Relaxed surfaces of Er2Hg3Ga (P3m1)

Miller indices refer to the conventional cell with roughly a = 4.7 Å, c = 7.1 Å. A slab's termination, or an adsorbate's site, needn't be the most stable one. Unless it was free, the lattice is the bulk crystal's, which may come from another functional.

A (10-12) slab (10 Er, 5 Ga and 15 Hg atoms), relaxed in r2SCAN with the first 8 atoms held:
30
Lattice="4.6077 0 0 0 10.9205 0 0 0 27.6954" pbc="T T F"
Hg 2.304 8.916 11.884
Hg 2.304 6.4 13.088
Hg 0 1.405 13.586
Er 2.304 3.444 13.82
Er 0 8.929 13.847
Ga 2.304 10.913 14.022
Hg 0 6 14.608
Hg 0 3.484 15.811
Hg 2.304 2.273 7.71
Hg 0 7.227 8.279
Ga 2.304 5.88 8.525
Er 0 3.993 8.572
Er 2.304 9.202 8.554
Hg 0 0.912 8.787
Hg 0 9.519 10.407
Hg 2.304 4.332 10.869
Er 2.304 0.933 11.095
Er 0 6.416 11.217
Ga 0 2.868 11.289
Hg 2.304 9.479 16.354
Er 2.304 5.923 16.478
Er 0 0.55 16.557
Ga 0 8 16.761
Hg 2.304 2.939 17.333
Hg 0 6.182 18.849
Hg 2.304 0.535 18.866
Er 2.304 8.252 19.056
Er 0 3.073 19.245
Ga 2.304 4.952 19.5
Hg 0 10.032 19.824

A (10-12) slab (20 Er, 10 Ga and 30 Hg atoms), relaxed in r2SCAN with the first 22 atoms held:
60
Lattice="9.2153 0 0 0 10.9205 0 0 0 28.8988" pbc="T T F"
Hg 2.304 6.4 13.088
Hg 6.912 6.4 13.088
Hg 0 1.405 13.586
Hg 4.608 1.405 13.586
Er 2.304 3.444 13.82
Er 6.912 3.444 13.82
Er 0 8.929 13.847
Er 4.608 8.929 13.847
Ga 2.304 10.913 14.022
Ga 6.912 10.913 14.022
Hg 0 6 14.608
Hg 4.608 6 14.608
Hg 0 3.484 15.811
Hg 4.608 3.484 15.811
Hg 2.304 9.409 16.31
Hg 6.912 9.409 16.31
Er 0 0.528 16.544
Er 4.608 0.528 16.544
Er 2.304 6.013 16.57
Er 6.912 6.013 16.57
Ga 0 7.997 16.746
Ga 4.608 7.997 16.746
Hg 2.325 2.079 7.932
Hg 0.026 7.1 8.309
Hg 4.586 7.113 8.307
Ga 2.307 5.677 8.396
Ga 6.914 5.796 8.376
Er 4.728 3.907 8.574
Er 9.102 3.898 8.573
Er 2.298 9.08 8.594
Er 6.915 9.076 8.633
Hg 4.941 0.914 8.666
Hg 8.945 0.905 8.715
Hg 0.017 9.524 10.4
Hg 4.585 9.559 10.383
Hg 2.308 4.302 10.835
Hg 6.909 4.346 10.853
Er 6.913 0.95 11.035
Er 2.298 0.941 11.052
Er 0.005 6.39 11.213
Er 4.604 6.406 11.211
Ga 4.613 2.876 11.319
Ga 9.209 2.884 11.324
Hg 2.31 8.93 11.88
Hg 6.903 8.939 11.871
Hg 6.919 2.972 17.349
Hg 2.296 2.969 17.35
Hg 0.003 6.095 18.774
Hg 2.536 0.542 18.855
Hg 6.683 0.543 18.853
Hg 4.605 6.215 18.872
Er 2.236 8.319 19.086
Er 6.98 8.315 19.084
Er 4.609 3.072 19.265
Er 9.214 3.051 19.279
Ga 2.309 4.945 19.565
Ga 6.908 4.951 19.561
Hg 0 10.445 19.59
Hg 4.611 9.838 20.076
Hg 0.011 7.976 21.443

A (01-12) slab (10 Er, 5 Ga and 15 Hg atoms), relaxed in r2SCAN with the first 8 atoms held:
30
Lattice="4.6077 0 0 0 10.9205 0 0 0 27.555" pbc="T T F"
Ga 2.304 4.625 11.744
Hg 2.304 7.01 13.088
Hg 0 1.084 13.586
Er 0 4.585 13.735
Er 2.304 10.021 13.761
Hg 2.304 2.628 13.882
Ga 0 7.541 14.467
Hg 0 9.926 15.811
Hg 0 5.731 7.836
Hg 2.304 0.455 8.02
Er 2.304 3.818 8.447
Er 0 9.472 8.407
Hg 2.304 7.184 8.548
Ga 0 1.676 8.982
Hg 0 3.997 10.463
Hg 2.304 9.029 10.749
Er 2.304 1.603 11.114
Er 0 7.052 11.057
Hg 0 10.579 11.168
Hg 2.304 4.068 16.253
Er 0 2.044 16.367
Er 2.304 7.563 16.478
Hg 0 5.586 16.747
Ga 2.304 10.525 17.16
Hg 2.304 1.973 18.594
Er 2.304 5.08 19.036
Hg 0 7.384 18.975
Er 0 10.698 19.072
Ga 0 3.192 19.345
Hg 2.304 8.838 19.672

A (0001) slab (4 Er, 2 Ga and 6 Hg atoms), relaxed in r2SCAN with the first 5 atoms held:
12
Lattice="4.6077 0 0 -2.3038 3.9904 0 0 0 28.6252" pbc="T T F"
Er 0 0 11.403
Ga 2.304 1.33 12.885
Hg 0 2.66 13.531
Er 0 0 15.094
Hg 0 2.66 16.576
Er 0 0 7.889
Hg 0 2.66 8.908
Hg 2.304 1.33 9.964
Hg 2.304 1.33 17.39
Er 0 0 18.88
Ga 2.304 1.33 20.31
Hg 0 2.66 20.478

A (10-11) slab (16 Er, 8 Ga and 24 Hg atoms), relaxed in r2SCAN with the first 18 atoms held:
48
Lattice="8.7633 0 0 -2.4227 8.8912 0 0 0 29.352" pbc="T T F"
Hg -0.075 2.367 12.726
Hg -1.287 6.813 12.726
Er 5.503 3.887 12.804
Er 4.292 8.333 12.804
Hg 4.174 1.137 13.239
Hg 2.962 5.583 13.239
Ga 2.413 3.045 14.107
Ga 1.202 7.491 14.107
Er 1.152 0.314 14.58
Er -0.059 4.76 14.58
Hg 6.764 1.843 14.676
Hg 5.552 6.289 14.676
Hg 6.265 4.095 16.244
Hg 5.054 8.541 16.244
Er 4.292 1.17 16.322
Er 3.081 5.615 16.322
Hg 1.751 2.865 16.757
Hg 0.54 7.311 16.757
Hg 2.011 2.025 8.255
Hg 0.321 8.149 8.273
Hg 1.453 5.168 9.163
Er 7.9 2.127 9.562
Er 6.641 6.614 9.587
Hg 5.413 3.827 9.782
Hg 4.213 8.345 9.78
Ga 4.833 1.307 10.515
Ga 3.766 5.807 10.62
Hg 0.909 0.248 11.066
Er 2.447 3.032 11.091
Hg -0.612 4.607 11.124
Er 1.211 7.513 11.093
Ga 0.029 4.817 17.596
Ga 1.282 0.307 17.66
Er 7.606 2.044 17.994
Er 6.16 6.485 18.106
Hg 4.297 3.76 18.29
Hg 3.172 7.829 18.285
Hg 5.133 1.398 19.54
Er 1.753 2.967 19.785
Er 0.588 7.197 19.776
Hg -0.897 4.534 20.119
Hg 0.597 0.132 20.32
Hg 3.308 5.67 20.308
Ga 6.312 6.471 21.145
Ga 7.694 2.098 21.202
Er 4.114 8.363 21.309
Er 5.287 3.704 21.401
Hg 3.211 0.915 21.614

A (10-13) slab (10 Er, 5 Ga and 15 Hg atoms), relaxed in r2SCAN with the first 12 atoms held:
30
Lattice="4.6077 0 0 2.3038 14.1022 0 0 0 25.5054" pbc="T T F"
Er 4.608 13.689 10.982
Hg 4.608 10.668 11.164
Hg 2.304 2.97 11.383
Ga 4.608 1.499 11.538
Hg 4.608 7.967 11.858
Er 4.608 4.925 12.007
Er 2.304 10.302 13.092
Hg 2.304 7.281 13.273
Hg 2.304 13.685 13.492
Ga 4.608 12.214 13.647
Hg 2.304 4.58 13.968
Er 2.304 1.538 14.116
Hg 2.304 1.359 7.977
Er 4.608 12.117 8.038
Hg 2.304 13.969 8.898
Er 4.608 2.97 8.994
Ga 2.304 4.828 9.257
Hg 4.608 6.213 9.286
Hg 2.304 11.063 9.442
Er 2.304 8.167 9.965
Er 4.608 6.882 15.213
Hg 4.608 3.725 15.296
Hg 4.608 10.071 15.436
Ga 2.304 8.763 15.806
Er 2.304 12.101 16.023
Hg 4.608 1.092 16.363
Hg 4.608 13.627 17.108
Er 2.304 3.296 17.222
Hg 2.304 6.41 17.276
Ga 4.608 5.089 17.82

A (01-13) slab (20 Er, 10 Ga and 30 Hg atoms), relaxed in r2SCAN with the first 24 atoms held:
60
Lattice="4.6077 0 0 0 28.2043 0 0 0 25.8345" pbc="T T F"
Er 2.304 13.136 11.337
Er 0 27.238 11.337
Ga 0 2.076 11.485
Ga 2.304 16.178 11.485
Hg 2.304 9.672 11.867
Hg 0 11.244 11.858
Hg 0 23.774 11.867
Hg 2.304 25.347 11.858
Hg 0 4.675 12.342
Hg 2.304 18.778 12.342
Er 0 7.76 12.422
Er 2.304 21.862 12.422
Er 2.304 2.421 13.446
Er 0 16.524 13.446
Ga 2.304 5.463 13.594
Ga 0 19.565 13.594
Hg 0 0.53 13.968
Hg 0 13.06 13.976
Hg 2.304 14.632 13.968
Hg 2.304 27.162 13.976
Hg 2.304 8.063 14.452
Er 2.304 11.147 14.531
Hg 0 22.165 14.452
Er 0 25.249 14.531
Hg 2.304 1.804 6.757
Hg 0 3.552 8.08
Er 0 0.582 8.365
Er 2.304 14.766 8.531
Hg 2.304 11.421 8.573
Hg 0 25.465 8.595
Ga 0 12.854 9.329
Hg 2.304 20.093 9.304
Ga 2.304 26.897 9.326
Hg 0 6.142 9.431
Er 0 9.638 9.365
Er 2.304 23.714 9.367
Hg 2.304 7.593 9.948
Hg 0 21.664 9.915
Hg 0 15.59 10.045
Hg 2.304 1.357 10.188
Er 2.304 4.378 10.348
Er 0 18.491 10.339
Er 0 5.833 15.566
Er 2.304 19.954 15.59
Ga 0 8.824 15.746
Ga 2.304 22.874 15.809
Hg 0 2.586 15.903
Hg 2.304 16.757 15.902
Hg 2.304 4.039 16.368
Er 2.304 0.5 16.465
Er 0 14.642 16.464
Hg 0 18.333 16.543
Hg 0 11.494 16.664
Hg 2.304 25.533 16.718
Ga 2.304 12.852 17.196
Ga 0 26.891 17.19
Er 0 23.524 17.365
Er 2.304 9.475 17.52
Hg 2.304 6.516 17.897
Hg 0 8.25 19.097
